Relaxed structures from a DFT study of C at the coincidence interface of Rh(111) with β-Si3N4(0001)

They can include metastable forms and reference structures, such as a clean host or a free molecule. Learned potentials proposed many of the starting structures, and made any amorphous part.

A periodic cell (CN96Rh125Si72), relaxed in r2SCAN with the first 67 atoms held:
294
Lattice="13.4368 0 0 -6.7184 11.6366 0 0 0 22.7301" pbc="T T T"
Rh 10.272 2.327 1.402
Rh 6.217 4.758 1.366
Rh -0.51 6.887 1.366
Rh 3.595 9.337 1.402
Rh -5.709 11.634 1.366
Rh -0.433 11.614 1.402
Rh -0.466 2.345 1.535
Rh 4.921 2.306 1.535
Rh 8.904 4.659 1.485
Rh 2.261 6.991 1.535
Rh -1.768 9.264 1.485
Rh 6.298 9.356 1.485
Rh 11.728 0.051 1.618
Rh 7.529 2.377 1.618
Rh 0.896 9.215 1.618
Rh 3.647 0.031 1.661
Rh 8.957 0.002 1.681
Rh 2.267 2.318 1.717
Rh -1.8 4.586 1.661
Rh 0.871 4.637 1.717
Rh 3.578 4.687 1.717
Rh -3.114 6.835 1.651
Rh 4.869 7.025 1.661
Rh 7.474 7.039 1.651
Rh -4.362 9.404 1.651
N 11.208 1.064 20.898
N 2.041 1.397 20.892
N 6.912 1.42 20.898
N 4.489 4.951 20.892
N 0.186 5.294 20.892
N 8.804 5.269 20.897
N -2.246 8.872 20.897
N 6.876 9.138 20.897
N 2.033 9.158 20.898
Si 5.164 1.6 20.961
Si -1.199 2.488 20.961
Si 9.484 3.67 20.998
Si -1.53 5.523 21.014
Si 5.545 6.323 21.014
Si 2.751 7.554 20.961
Si 5.152 9.348 20.998
Si -1.201 10.26 20.998
Si -4.018 11.432 21.014
N -2.229 3.908 21.07
N 4.496 7.736 21.07
N -2.269 11.634 21.07
N 2.239 3.881 22.198
N 8.957 0.002 22.286
Si 10.708 0.246 22.33
Si 7.87 1.396 22.33
Si 1.521 2.25 22.301
N -0.155 2.424 22.279
N 4.697 2.535 22.279
Si 4.01 4.075 22.301
Si 1.185 5.318 22.301
N 2.175 6.682 22.279
N -4.48 7.76 22.282
Si 1.574 10 22.33
N 9.006 2.753 22.417
Si 8.342 6.039 22.371
N 6.59 6.101 22.415
N -1.86 6.539 22.415
Si -2.683 8.087 22.371
Si 7.775 9.152 22.371
N 4.597 10.22 22.417
N -0.169 10.305 22.417
N -4.733 10.638 22.415
Rh 6.294 1.521 3.688
Rh 11.619 1.541 3.685
Rh 8.931 6.173 3.749
Rh -3.1 8.507 3.747
Rh 2.256 8.546 3.682
Rh 7.616 8.56 3.748
Rh 0.886 1.52 3.76
Rh 3.641 1.54 3.818
Rh 8.96 1.551 3.797
Rh -0.468 3.825 3.82
Rh 10.3 3.846 3.8
Rh 4.958 3.868 3.755
Rh 7.612 3.876 3.806
Rh -1.779 6.18 3.789
Rh 0.885 6.213 3.757
Rh 3.567 6.234 3.814
Rh 6.261 6.189 3.788
Rh -0.45 8.505 3.792
Rh 4.921 8.543 3.784
Rh 0.888 10.843 3.793
Rh 3.598 10.848 3.796
Rh -4.467 10.866 3.788
Rh -1.766 10.852 3.791
Rh 6.291 10.851 3.795
Rh 2.244 3.864 3.866
Rh -0.442 0.769 5.949
Rh 2.235 0.77 5.944
Rh -0.427 5.415 5.949
Rh 4.937 5.384 5.94
Rh 6.288 7.746 5.948
Rh 8.965 7.742 5.881
Rh 2.232 10.063 5.945
Rh 10.323 0.743 5.954
Rh 4.951 0.773 5.957
Rh 7.628 0.767 5.956
Rh 0.88 3.082 6.002
Rh 3.602 3.061 6.006
Rh 6.286 3.064 5.976
Rh 8.974 3.091 5.989
Rh 11.649 3.055 5.985
Rh 2.261 5.407 5.981
Rh 7.615 5.408 5.964
Rh 10.301 5.413 5.962
Rh -1.779 7.733 5.958
Rh 0.905 7.743 5.951
Rh 3.58 7.751 5.956
Rh -5.808 10.08 5.962
Rh -3.124 10.063 5.959
Rh -0.458 10.07 5.975
Rh 4.947 10.06 5.974
Rh 3.57 0.005 8.092
Rh 6.28 0.016 8.131
Rh -1.746 4.635 8.095
Rh 6.285 4.598 8.126
Rh 2.268 6.885 8.119
Rh 4.942 6.911 8.075
Rh -3.167 6.984 8.124
Rh -0.412 6.976 8.13
Rh 7.663 6.982 8.128
Rh -4.467 9.243 8.134
Rh 0.852 9.308 8.128
Rh 3.581 9.266 8.099
Rh -5.83 11.621 8.129
Rh 2.254 11.599 8.142
Rh 2.239 2.294 8.155
Rh 7.663 2.329 8.184
Rh 10.347 2.273 8.156
Rh 0.907 4.627 8.15
Rh 3.608 4.605 8.152
Rh 9.002 4.644 8.176
Rh 6.279 9.248 8.163
Rh -1.805 9.31 8.172
Rh 4.974 11.57 8.162
Rh -0.423 2.288 8.268
Rh 4.944 2.309 8.272
Rh -1.828 6.23 10.168
Rh 6.353 6.16 10.182
Rh 2.128 8.333 10.194
Rh -4.493 10.787 10.185
Rh 9.026 1.527 10.312
Rh 2.243 3.827 10.284
Rh 10.471 3.81 10.299
Rh 4.847 8.334 10.261
Rh -1.823 10.983 10.283
Rh 11.633 1.356 10.368
Rh 6.446 1.542 10.363
Rh 7.691 3.855 10.416
Rh 8.985 6.188 10.45
Rh -0.531 8.483 10.428
Rh 3.621 10.722 10.391
Rh 0.869 10.792 10.421
Rh 6.298 10.755 10.421
Rh 0.946 1.444 10.514
Rh 3.562 1.668 10.49
Rh -0.308 3.769 10.496
Rh 5.007 3.898 10.534
Rh 3.488 6.033 10.497
Rh 0.798 6.131 10.482
Rh -3.136 8.545 10.48
Rh 7.605 8.476 10.476
C 2.234 9.879 11.459
N 2.079 1.385 12.285
Si 9.299 3.753 12.329
N 4.491 5.025 12.271
N 0.133 5.286 12.278
N 8.671 5.345 12.307
Si -1.588 5.575 12.315
Si 5.59 6.39 12.306
Si 2.801 7.551 12.321
N -2.113 8.757 12.297
N 6.95 9.304 12.275
Si 5.234 9.544 12.302
Si -1.078 10.146 12.337
Si -4 11.395 12.312
N 11.215 1.241 12.4
N 6.774 1.442 12.409
Si 5.086 1.613 12.359
Si -1.203 2.6 12.372
N 11.073 3.969 12.383
N 4.57 7.875 12.359
N -2.215 11.534 12.378
N 2.222 9.239 12.63
N 2.232 3.921 13.587
N 8.95 0.086 13.715
Si 10.702 0.287 13.7
Si 7.865 1.466 13.699
Si 1.554 2.311 13.675
Si 3.958 4.123 13.674
Si 1.183 5.312 13.669
Si 8.237 6.22 13.716
N 2.212 6.745 13.744
N -4.474 7.809 13.659
Si -2.729 7.967 13.709
Si 7.935 9.22 13.7
N -0.18 2.533 13.773
N 4.616 2.505 13.773
N 8.868 2.893 13.758
N -2.037 6.381 13.782
N 6.509 6.391 13.776
N -0.177 10.203 13.817
N 4.73 10.335 13.759
N -4.479 10.611 13.778
Si 1.548 10.146 13.913
N 2 1.449 15.15
N 4.475 4.946 15.148
N 0.221 5.345 15.148
N 4.464 7.803 15.148
N 4.475 0.033 15.17
N 11.2 1.078 15.19
N 6.919 1.469 15.183
Si 5.177 1.647 15.19
Si -1.2 2.489 15.193
Si 9.432 3.731 15.18
N -2.247 3.905 15.159
N 8.721 5.34 15.166
Si -1.532 5.511 15.193
Si 5.502 6.378 15.189
Si 2.719 7.603 15.196
N -2.236 8.814 15.176
N 6.939 9.221 15.156
Si 5.191 9.417 15.172
Si -1.218 10.241 15.215
Si -3.993 11.485 15.193
N 2.014 9.209 15.278
N 8.946 0.029 16.628
Si 10.699 0.218 16.612
Si 7.909 1.452 16.609
Si 1.526 2.293 16.598
N -0.223 2.473 16.629
N 4.7 2.494 16.628
N 8.937 2.881 16.623
N 2.234 3.903 16.578
Si 3.981 4.098 16.595
Si 1.193 5.319 16.594
Si 8.24 6.176 16.612
N 6.485 6.349 16.632
N -2.008 6.366 16.637
N 2.224 6.745 16.622
N -4.487 7.783 16.608
Si -2.739 7.969 16.614
Si 7.912 9.202 16.603
N 4.712 10.251 16.629
N -4.5 10.634 16.63
Si 1.517 10.061 16.686
N -0.235 10.23 16.659
N 1.995 1.425 18.039
N 4.493 4.926 18.043
N 0.215 5.338 18.04
N 8.717 5.308 18.05
N 6.932 9.211 18.047
N 4.466 0.019 18.096
N 11.21 1.044 18.057
N 6.933 1.464 18.052
Si 5.179 1.629 18.065
Si -1.204 2.479 18.068
Si 9.447 3.707 18.075
N -2.244 3.899 18.089
Si -1.536 5.51 18.086
Si 5.518 6.356 18.087
Si 2.73 7.578 18.071
N 4.476 7.774 18.086
N -2.234 8.806 18.059
N 1.995 9.18 18.09
Si 5.182 9.384 18.073
Si -1.217 10.24 18.096
Si -4.001 11.459 18.087
N 8.953 0.011 19.518
Si 10.704 0.191 19.485
Si 7.922 1.436 19.483
Si 1.522 2.276 19.48
N -0.226 2.462 19.497
N 4.703 2.469 19.499
N 8.96 2.854 19.521
N 2.236 3.887 19.488
Si 3.989 4.075 19.477
Si 1.198 5.309 19.476
Si 8.255 6.153 19.497
N 6.505 6.327 19.533
N -2.01 6.365 19.535
N 2.236 6.729 19.495
N -4.484 7.766 19.516
Si -2.738 7.965 19.497
Si 7.906 9.179 19.491
Si 1.518 10.045 19.507
N -0.229 10.233 19.534
N 4.696 10.22 19.526
N -4.508 10.608 19.53

A periodic cell (CN96Rh125Si72), relaxed in r2SCAN with the first 67 atoms held:
294
Lattice="13.4368 0 0 -6.7184 11.6366 0 0 0 22.7301" pbc="T T T"
Rh 10.272 2.327 1.402
Rh 6.217 4.758 1.366
Rh -0.51 6.887 1.366
Rh 3.595 9.337 1.402
Rh -5.709 11.634 1.366
Rh -0.433 11.614 1.402
Rh -0.466 2.345 1.535
Rh 4.921 2.306 1.535
Rh 8.904 4.659 1.485
Rh 2.261 6.991 1.535
Rh -1.768 9.264 1.485
Rh 6.298 9.356 1.485
Rh 11.728 0.051 1.618
Rh 7.529 2.377 1.618
Rh 0.896 9.215 1.618
Rh 3.647 0.031 1.661
Rh 8.957 0.002 1.681
Rh 2.267 2.318 1.717
Rh -1.8 4.586 1.661
Rh 0.871 4.637 1.717
Rh 3.578 4.687 1.717
Rh -3.114 6.835 1.651
Rh 4.869 7.025 1.661
Rh 7.474 7.039 1.651
Rh -4.362 9.404 1.651
N 11.208 1.064 20.898
N 2.041 1.397 20.892
N 6.912 1.42 20.898
N 4.489 4.951 20.892
N 0.186 5.294 20.892
N 8.804 5.269 20.897
N -2.246 8.872 20.897
N 6.876 9.138 20.897
N 2.033 9.158 20.898
Si 5.164 1.6 20.961
Si -1.199 2.488 20.961
Si 9.484 3.67 20.998
Si -1.53 5.523 21.014
Si 5.545 6.323 21.014
Si 2.751 7.554 20.961
Si 5.152 9.348 20.998
Si -1.201 10.26 20.998
Si -4.018 11.432 21.014
N -2.229 3.908 21.07
N 4.496 7.736 21.07
N -2.269 11.634 21.07
N 2.239 3.881 22.198
N 8.957 0.002 22.286
Si 10.708 0.246 22.33
Si 7.87 1.396 22.33
Si 1.521 2.25 22.301
N -0.155 2.424 22.279
N 4.697 2.535 22.279
Si 4.01 4.075 22.301
Si 1.185 5.318 22.301
N 2.175 6.682 22.279
N -4.48 7.76 22.282
Si 1.574 10 22.33
N 9.006 2.753 22.417
Si 8.342 6.039 22.371
N 6.59 6.101 22.415
N -1.86 6.539 22.415
Si -2.683 8.087 22.371
Si 7.775 9.152 22.371
N 4.597 10.22 22.417
N -0.169 10.305 22.417
N -4.733 10.638 22.415
Rh 6.283 1.535 3.691
Rh 11.62 1.552 3.688
Rh 8.925 6.178 3.738
Rh -3.095 8.523 3.737
Rh 2.248 8.556 3.691
Rh 7.602 8.578 3.737
Rh 0.883 1.534 3.762
Rh 3.629 1.555 3.822
Rh 8.955 1.564 3.79
Rh -0.47 3.838 3.825
Rh 4.946 3.881 3.764
Rh 7.598 3.889 3.798
Rh 10.298 3.856 3.796
Rh -1.778 6.19 3.786
Rh 0.883 6.224 3.761
Rh 3.558 6.246 3.824
Rh 6.248 6.201 3.787
Rh -0.449 8.516 3.798
Rh 4.906 8.55 3.79
Rh -4.473 10.883 3.786
Rh -1.77 10.872 3.796
Rh 0.884 10.855 3.79
Rh 3.593 10.858 3.794
Rh 6.285 10.87 3.8
Rh 2.239 3.877 3.875
Rh -4.481 7.759 5.834
Rh 2.224 0.791 5.949
Rh 7.62 0.79 5.948
Rh 10.307 0.764 5.95
Rh 6.267 7.774 5.949
Rh 2.222 10.084 5.95
Rh 4.954 0.79 5.982
Rh 12.974 0.783 5.969
Rh 0.874 3.105 6.011
Rh 3.591 3.084 6.012
Rh 6.273 3.089 5.975
Rh 8.963 3.103 5.972
Rh 11.641 3.074 5.987
Rh -0.429 5.436 5.951
Rh 2.251 5.447 6.008
Rh 4.92 5.411 5.952
Rh 7.606 5.432 5.962
Rh 10.288 5.421 5.952
Rh -1.791 7.751 5.962
Rh 0.904 7.767 5.972
Rh 3.56 7.775 5.984
Rh -5.817 10.092 5.965
Rh -3.121 10.082 5.953
Rh -0.451 10.091 5.971
Rh 4.922 10.082 5.972
Rh 0.869 0.021 8.128
Rh 3.56 0.036 8.094
Rh 8.957 0.001 8.126
Rh 6.266 4.622 8.131
Rh -1.751 4.657 8.098
Rh 4.908 6.948 8.096
Rh -3.126 6.964 8.081
Rh -0.421 6.996 8.13
Rh 7.592 6.982 8.079
Rh -4.47 9.327 8.085
Rh 6.277 0.048 8.153
Rh 2.226 2.327 8.166
Rh 10.338 2.3 8.155
Rh 7.643 2.356 8.178
Rh 3.587 4.644 8.161
Rh 8.99 4.621 8.158
Rh 0.903 4.666 8.163
Rh 0.855 9.32 8.174
Rh 3.538 9.29 8.152
Rh 6.222 9.298 8.158
Rh -1.778 9.355 8.158
Rh 4.935 11.599 8.174
Rh -0.429 2.327 8.271
Rh 4.917 2.343 8.272
Rh 2.229 6.965 8.269
C -4.481 7.76 9.414
Rh 6.317 6.18 10.195
Rh -1.794 6.262 10.197
Rh -4.527 10.836 10.196
Rh 9.001 1.546 10.325
Rh 10.467 3.841 10.304
Rh 2.241 3.876 10.3
Rh 4.812 8.41 10.304
Rh 3.56 10.822 10.327
Rh 0.875 10.898 10.324
Rh -1.842 11.018 10.304
Rh 11.63 1.413 10.365
Rh 6.4 1.611 10.368
Rh 7.669 3.887 10.417
Rh -0.483 8.577 10.4
Rh 2.124 8.613 10.365
Rh 6.246 10.809 10.397
Rh 0.921 1.479 10.527
Rh 3.541 1.7 10.516
Rh -0.297 3.84 10.517
Rh 4.978 3.934 10.524
Rh 3.474 6.093 10.519
Rh 9.024 6.105 10.506
Rh 0.821 6.217 10.521
Rh 7.489 8.53 10.514
Rh -3.082 8.646 10.515
N 2.077 1.365 12.288
Si 9.315 3.682 12.344
N 4.491 4.994 12.284
N 0.145 5.271 12.285
N 8.646 5.255 12.345
Si -1.579 5.556 12.328
Si 5.6 6.345 12.326
Si 5.252 9.483 12.344
Si -1.131 10.1 12.344
Si -4.024 11.366 12.329
N 11.249 1.203 12.394
N 6.768 1.381 12.395
Si 5.078 1.568 12.371
Si -1.18 2.573 12.371
N 11.087 3.941 12.388
Si 2.818 7.491 12.371
N 4.587 7.819 12.387
N -2.166 8.74 12.352
N 2.136 9.049 12.394
N 6.947 9.266 12.353
N -2.24 11.508 12.388
N 8.957 -0.001 13.614
N 2.238 3.877 13.595
Si 10.697 0.244 13.681
Si 7.875 1.382 13.682
Si 1.56 2.277 13.686
Si 3.963 4.091 13.685
Si 1.191 5.264 13.685
Si 8.235 6.163 13.739
N 8.956 7.754 13.69
Si -2.743 7.927 13.743
Si 7.94 9.174 13.743
Si 1.582 10.007 13.681
N -0.17 2.509 13.778
N 4.629 2.476 13.777
N 8.886 2.815 13.767
N -2.036 6.347 13.796
N 6.514 6.342 13.794
N 2.256 6.649 13.777
N -0.165 10.165 13.766
N 4.714 10.29 13.766
N -4.482 10.576 13.797
N 4.49 -0.001 15.162
N 11.199 1.043 15.173
N 2.01 1.417 15.158
N 6.932 1.419 15.173
Si 5.191 1.613 15.19
Si -1.2 2.453 15.19
Si 9.434 3.682 15.186
N 11.19 3.867 15.162
N 4.484 4.911 15.157
N 0.221 5.307 15.158
N 8.723 5.291 15.184
Si -1.531 5.475 15.203
Si 5.506 6.344 15.202
Si 2.723 7.568 15.19
N 4.472 7.767 15.161
N -2.228 8.787 15.186
N 2.022 9.173 15.173
N 6.939 9.191 15.187
Si 5.189 9.381 15.186
Si -1.19 10.208 15.186
Si -3.978 11.451 15.203
N 8.957 0 16.593
Si 10.703 0.193 16.602
Si 7.917 1.415 16.602
Si 1.53 2.268 16.6
N -0.221 2.442 16.626
N 4.712 2.467 16.626
N 8.941 2.847 16.634
N 2.238 3.879 16.585
Si 3.987 4.07 16.599
Si 1.198 5.298 16.6
Si 8.246 6.148 16.62
N -2.007 6.34 16.642
N 6.493 6.324 16.641
N 2.224 6.727 16.626
N -4.48 7.757 16.619
Si -2.731 7.947 16.622
Si 7.918 9.177 16.622
Si 1.533 10.028 16.602
N -0.219 10.199 16.633
N 4.712 10.227 16.633
N -4.489 10.608 16.643
N 11.211 1.027 18.048
N 2.002 1.409 18.045
N 6.941 1.439 18.049
N 4.496 4.909 18.044
N 0.218 5.32 18.044
N 2.001 9.172 18.048
N 4.477 -0.001 18.091
Si 5.188 1.609 18.065
Si -1.202 2.46 18.065
Si 9.45 3.686 18.079
N -2.241 3.88 18.091
N 8.722 5.288 18.059
Si -1.534 5.491 18.091
Si 5.521 6.34 18.09
Si 2.73 7.569 18.065
N 4.479 7.758 18.091
N -2.223 8.79 18.059
N 6.935 9.197 18.06
Si 5.184 9.367 18.079
Si -1.2 10.221 18.079
Si -3.99 11.443 18.091
N 8.957 0.001 19.51
Si 10.705 0.184 19.482
Si 7.925 1.424 19.482
Si 1.523 2.269 19.478
N -0.226 2.452 19.496
N 4.707 2.46 19.496
N 8.962 2.842 19.528
N 2.239 3.88 19.493
Si 3.991 4.066 19.478
Si 1.201 5.305 19.478
Si 8.257 6.146 19.497
N 6.508 6.319 19.536
N -2.009 6.357 19.536
N 2.234 6.728 19.496
N -4.48 7.759 19.519
Si -2.733 7.959 19.498
Si 7.91 9.172 19.498
Si 1.523 10.032 19.482
N -0.224 10.221 19.527
N 4.697 10.213 19.527
N -4.502 10.6 19.536

A periodic cell (CN96Rh125Si72), relaxed in r2SCAN with the first 67 atoms held:
294
Lattice="13.4368 0 0 -6.7184 11.6366 0 0 0 22.7301" pbc="T T T"
Rh 10.272 2.327 1.402
Rh 6.217 4.758 1.366
Rh -0.51 6.887 1.366
Rh 3.595 9.337 1.402
Rh -5.709 11.634 1.366
Rh -0.433 11.614 1.402
Rh -0.466 2.345 1.535
Rh 4.921 2.306 1.535
Rh 8.904 4.659 1.485
Rh 2.261 6.991 1.535
Rh -1.768 9.264 1.485
Rh 6.298 9.356 1.485
Rh 11.728 0.051 1.618
Rh 7.529 2.377 1.618
Rh 0.896 9.215 1.618
Rh 3.647 0.031 1.661
Rh 8.957 0.002 1.681
Rh 2.267 2.318 1.717
Rh -1.8 4.586 1.661
Rh 0.871 4.637 1.717
Rh 3.578 4.687 1.717
Rh -3.114 6.835 1.651
Rh 4.869 7.025 1.661
Rh 7.474 7.039 1.651
Rh -4.362 9.404 1.651
N 11.208 1.064 20.898
N 2.041 1.397 20.892
N 6.912 1.42 20.898
N 4.489 4.951 20.892
N 0.186 5.294 20.892
N 8.804 5.269 20.897
N -2.246 8.872 20.897
N 6.876 9.138 20.897
N 2.033 9.158 20.898
Si 5.164 1.6 20.961
Si -1.199 2.488 20.961
Si 9.484 3.67 20.998
Si -1.53 5.523 21.014
Si 5.545 6.323 21.014
Si 2.751 7.554 20.961
Si 5.152 9.348 20.998
Si -1.201 10.26 20.998
Si -4.018 11.432 21.014
N -2.229 3.908 21.07
N 4.496 7.736 21.07
N -2.269 11.634 21.07
N 2.239 3.881 22.198
N 8.957 0.002 22.286
Si 10.708 0.246 22.33
Si 7.87 1.396 22.33
Si 1.521 2.25 22.301
N -0.155 2.424 22.279
N 4.697 2.535 22.279
Si 4.01 4.075 22.301
Si 1.185 5.318 22.301
N 2.175 6.682 22.279
N -4.48 7.76 22.282
Si 1.574 10 22.33
N 9.006 2.753 22.417
Si 8.342 6.039 22.371
N 6.59 6.101 22.415
N -1.86 6.539 22.415
Si -2.683 8.087 22.371
Si 7.775 9.152 22.371
N 4.597 10.22 22.417
N -0.169 10.305 22.417
N -4.733 10.638 22.415
Rh 6.289 1.531 3.689
Rh 11.617 1.554 3.683
Rh 8.929 6.186 3.749
Rh -3.1 8.518 3.747
Rh 2.249 8.556 3.69
Rh 7.614 8.566 3.744
Rh 0.885 1.531 3.755
Rh 3.637 1.554 3.813
Rh 8.959 1.561 3.794
Rh -0.468 3.84 3.826
Rh 4.953 3.881 3.759
Rh 7.607 3.889 3.802
Rh 10.298 3.859 3.798
Rh -1.779 6.191 3.79
Rh 0.882 6.225 3.761
Rh 3.559 6.247 3.825
Rh 6.254 6.204 3.792
Rh -0.45 8.519 3.803
Rh 4.907 8.547 3.792
Rh -4.468 10.877 3.787
Rh -1.77 10.866 3.799
Rh 0.886 10.851 3.795
Rh 3.592 10.854 3.796
Rh 6.286 10.858 3.797
Rh 2.238 3.877 3.871
Rh 2.235 0.797 5.937
Rh 7.619 0.788 5.946
Rh 10.306 0.767 5.947
Rh 12.978 0.777 5.928
Rh 4.923 5.411 5.949
Rh -4.477 7.752 5.879
Rh 4.958 0.787 5.976
Rh 0.877 3.105 6.013
Rh 3.602 3.088 5.995
Rh 6.275 3.089 5.975
Rh 8.958 3.12 5.974
Rh 11.646 3.072 5.998
Rh -0.429 5.438 5.953
Rh 2.251 5.447 6.005
Rh 7.605 5.426 5.963
Rh 10.295 5.43 5.959
Rh -1.784 7.751 5.962
Rh 0.904 7.767 5.975
Rh 3.563 7.771 5.987
Rh 6.276 7.756 5.955
Rh -3.131 10.078 5.961
Rh -0.459 10.084 5.985
Rh 2.223 10.08 5.955
Rh 4.939 10.064 5.981
Rh 7.614 10.081 5.951
Rh 3.57 0.03 8.09
Rh 6.276 0.038 8.147
Rh 8.949 0 8.131
Rh 2.266 2.343 8.145
Rh 10.287 2.329 8.135
Rh 6.274 4.631 8.13
Rh -1.762 4.671 8.103
Rh 4.916 6.938 8.097
Rh -3.17 7 8.13
Rh -0.431 6.997 8.129
Rh 7.658 6.998 8.13
Rh -4.475 9.255 8.129
Rh -5.785 11.59 8.08
Rh 4.875 11.562 8.142
Rh -0.437 2.368 8.242
Rh 7.639 2.372 8.178
Rh 3.595 4.65 8.154
Rh 0.906 4.67 8.168
Rh 8.987 4.675 8.181
Rh 6.263 9.237 8.178
Rh -1.821 9.328 8.176
Rh 0.839 9.315 8.182
Rh 3.546 9.28 8.16
Rh 4.931 2.344 8.264
Rh 2.228 6.967 8.264
C 13.035 0.659 9.39
Rh 6.34 6.194 10.184
Rh -1.818 6.264 10.182
Rh -4.469 10.798 10.199
Rh 8.995 1.541 10.294
Rh 10.474 3.829 10.305
Rh 2.248 3.875 10.288
Rh 4.813 8.401 10.3
Rh 0.871 10.89 10.319
Rh -1.827 11.02 10.295
Rh 6.402 1.618 10.363
Rh -0.509 8.575 10.433
Rh 2.11 8.59 10.363
Rh 3.531 10.778 10.368
Rh 11.578 1.409 10.47
Rh 3.585 1.704 10.494
Rh 4.988 3.947 10.514
Rh 7.685 3.909 10.458
Rh 3.472 6.096 10.513
Rh 0.817 6.232 10.523
Rh 8.991 6.208 10.463
Rh 7.613 8.474 10.466
Rh -3.142 8.551 10.473
Rh 0.995 1.527 10.563
Rh -0.292 3.887 10.55
Rh 6.35 10.709 10.608
N 2.098 1.369 12.326
Si 9.306 3.709 12.333
N 4.491 4.993 12.278
N 0.137 5.282 12.285
N 8.633 5.292 12.291
Si -1.589 5.58 12.322
Si 5.596 6.344 12.314
N -2.194 8.73 12.303
N 6.939 9.287 12.292
Si -1.139 10.089 12.328
Si -4.013 11.375 12.331
N 6.773 1.378 12.391
Si 5.085 1.563 12.372
Si -1.191 2.613 12.407
N 11.073 3.974 12.395
Si 2.812 7.497 12.367
N 4.583 7.815 12.389
N 2.164 9.074 12.39
Si 5.21 9.475 12.363
N -2.232 11.503 12.386
N 11.22 1.258 12.467
N 8.949 0.006 13.63
N 2.238 3.885 13.6
Si 10.685 0.252 13.714
Si 7.873 1.395 13.68
Si 1.563 2.284 13.704
Si 3.963 4.093 13.68
Si 1.188 5.269 13.686
Si 8.224 6.176 13.716
N 8.939 7.768 13.669
Si -2.759 7.938 13.723
Si 7.926 9.193 13.715
Si 1.576 10.012 13.68
N -0.167 2.528 13.799
N 4.632 2.479 13.773
N 8.871 2.84 13.756
N 6.506 6.349 13.785
N -2.044 6.364 13.793
N 2.247 6.66 13.774
N -0.175 10.146 13.754
N 4.709 10.296 13.784
N -4.486 10.581 13.793
N 4.487 0.003 15.157
N 11.196 1.049 15.197
N 2.008 1.421 15.171
N 6.93 1.424 15.171
Si 5.189 1.617 15.188
Si -1.203 2.461 15.205
Si 9.429 3.692 15.179
N 11.186 3.876 15.162
N 4.482 4.913 15.153
N 0.216 5.316 15.156
N 8.72 5.303 15.164
Si -1.536 5.485 15.199
Si 5.501 6.347 15.197
Si 2.718 7.574 15.189
N 4.467 7.771 15.163
N -2.241 8.795 15.171
N 2.018 9.178 15.171
N 6.933 9.197 15.17
Si 5.184 9.384 15.196
Si -1.195 10.209 15.178
Si -3.982 11.455 15.203
N 8.954 0.003 16.599
Si 10.699 0.195 16.618
Si 7.914 1.42 16.601
Si 1.528 2.273 16.609
N -0.223 2.449 16.637
N 4.709 2.47 16.624
N 8.936 2.855 16.627
N 2.235 3.884 16.585
Si 3.985 4.074 16.597
Si 1.194 5.302 16.599
Si 8.243 6.153 16.609
N -2.01 6.347 16.639
N 6.49 6.327 16.635
N 2.221 6.73 16.624
N 8.953 7.762 16.608
Si -2.736 7.953 16.613
Si 7.915 9.181 16.611
Si 1.529 10.031 16.602
N -0.224 10.2 16.626
N 4.709 10.229 16.642
N -4.493 10.611 16.64
N 2 1.411 18.049
N 6.939 1.442 18.048
N 4.496 4.91 18.042
N 0.215 5.324 18.044
N 1.998 9.173 18.047
N 4.475 0.002 18.088
N 11.209 1.031 18.058
Si 5.186 1.611 18.064
Si -1.205 2.465 18.072
Si 9.447 3.69 18.075
N -2.244 3.885 18.091
N 8.719 5.292 18.05
Si -1.537 5.496 18.089
Si 5.52 6.341 18.088
Si 2.728 7.571 18.064
N 4.478 7.759 18.091
N -2.227 8.792 18.053
N 6.934 9.197 18.054
Si 5.183 9.367 18.083
Si -1.203 10.223 18.075
Si -3.993 11.444 18.091
N 8.955 0.002 19.511
Si 10.703 0.184 19.487
Si 7.923 1.425 19.481
Si 1.523 2.271 19.481
N -0.226 2.456 19.499
N 4.706 2.461 19.495
N 8.96 2.845 19.524
N 2.238 3.882 19.492
Si 3.991 4.067 19.477
Si 1.2 5.307 19.477
Si 8.257 6.146 19.494
N 6.508 6.319 19.534
N -2.009 6.36 19.535
N 2.233 6.729 19.495
N -4.481 7.759 19.515
Si -2.734 7.961 19.495
Si 7.909 9.172 19.495
Si 1.521 10.033 19.482
N -0.226 10.221 19.524
N 4.696 10.213 19.529
N -4.503 10.6 19.535
